Relaxed structures: Cu2ZnGeS4

In Cu2ZnGeS4, a fraction x of the Ge atoms was replaced by Si. Every composition used one cell of 16 atoms with 2 of these sites, and the atoms and the lattice relaxed.

Cu2ZnGeS4 (C2), relaxed in PBEsol (VASP):
{"group": "C2", "cell": {"a": 7.454, "b": 10.482, "c": 5.271, "beta": 135.0}, "sites": [["Cu", "2a", 0, 0, 0], ["Cu", "2b", 0, 0.25, 0.5], ["Ge", "2b", 0, 0.75, 0.5], ["S", "4c", 0.2439, 0.8735, 0.4905], ["S", "4c", 0.2466, 0.1265, 0.0028], ["Zn", "2a", 0, 0.5, 0]]}

Cu2ZnSiS4 (I-4), relaxed in PBEsol (VASP):
{"group": "I-4", "cell": {"a": 5.222, "c": 10.318}, "sites": [["Cu", "2a", 0, 0, 0], ["Cu", "2c", 0, 0.5, 0.25], ["S", "8g", 0.2349, 0.7437, 0.8696], ["Si", "2d", 0, 0.5, 0.75], ["Zn", "2b", 0, 0, 0.5]]}
